Relaxed surfaces of BaLa2Te4 (Pnma)

Miller indices refer to the conventional cell with roughly a = 14.1 Å, b = 4.6 Å, c = 16.8 Å. A slab's termination, or an adsorbate's site, needn't be the most stable one. Unless it was free, the lattice is the bulk crystal's, which may come from another functional.

A (100) slab (4 Ba, 8 La and 16 Te atoms), relaxed in r2SCAN with the first 12 atoms held:
28
Lattice="4.7493 0 0 0 16.917 0 0 0 29.5066" pbc="T T F"
La 1.187 1.788 12.239
Te 1.187 6.989 12.248
La 1.187 10.148 12.809
Te 3.562 16.734 13.463
Te 3.562 11.646 14.437
Ba 3.562 5.764 14.583
Ba 1.187 14.222 14.923
Te 1.187 3.187 15.07
Te 1.187 8.275 16.043
La 3.562 1.689 16.698
La 3.562 10.247 17.267
Te 3.562 15.447 17.259
Te 1.187 5.439 8.198
Ba 3.562 2.937 8.297
Te 1.187 0.33 9.295
La 3.562 6.831 10.085
Te 3.562 9.913 10.635
La 3.562 15.256 10.663
Te 1.187 13.399 11.397
Te 3.562 3.74 11.501
Te 1.187 12.198 18.006
Te 3.562 4.941 18.11
La 1.187 6.798 18.844
Te 1.187 1.455 18.872
La 1.187 15.29 19.422
Te 3.562 8.788 20.212
Ba 1.187 11.396 21.209
Te 3.562 13.898 21.309

A (101) slab (8 Ba, 16 La and 32 Te atoms), relaxed in r2SCAN with the first 20 atoms held:
56
Lattice="9.4987 0 0 0 21.5605 0 0 0 26.2879" pbc="T T F"
Te 1.187 6.002 11.611
Te 5.937 6.002 11.611
La 1.187 16.958 12.187
La 5.937 16.958 12.187
Te 3.562 2.866 12.96
Te 8.311 2.866 12.96
Te 1.187 13.707 13.037
Te 5.937 13.707 13.037
La 3.562 11.67 13.529
La 8.311 11.67 13.529
Te 1.187 20.432 13.564
Te 5.937 20.432 13.564
Te 1.187 9.365 13.791
Te 5.937 9.365 13.791
Ba 3.562 6.489 14.203
Ba 8.311 6.489 14.203
Te 3.562 16.792 14.393
Te 8.311 16.792 14.393
La 1.187 1.916 14.828
La 5.937 1.916 14.828
Te 8.311 7.083 8.246
Te 3.562 7.093 8.264
La 8.311 18.117 8.332
Te 1.186 2.256 9.34
Te 5.939 2.256 9.34
Ba 1.277 13.263 9.746
Ba 5.847 13.263 9.746
Te 1.149 19.203 9.716
Te 5.975 19.203 9.716
La 1.175 8.438 9.802
La 5.949 8.438 9.802
La 3.562 4.3 10.032
La 8.311 4.3 10.027
Te 8.311 15.648 10.098
Te 8.311 10.879 10.239
Te 3.562 15.761 10.185
Te 3.562 10.807 10.27
Ba 3.562 0.054 10.972
Ba 8.311 0.076 11.046
La 3.562 19.616 15.99
La 8.311 19.624 15.981
Te 1.169 4.869 16.134
Te 5.955 4.869 16.134
Ba 1.188 15.145 16.316
Ba 5.936 15.145 16.316
Te 3.562 12.315 16.701
Te 8.311 12.336 16.691
Te 8.311 1.063 16.782
La 1.185 9.907 16.929
La 5.939 9.907 16.929
Te 3.562 1.288 17.034
Te 8.311 8.117 17.578
Te 1.213 18.297 17.583
Te 5.911 18.297 17.583
Te 3.562 7.95 17.69
La 3.562 4.378 17.826
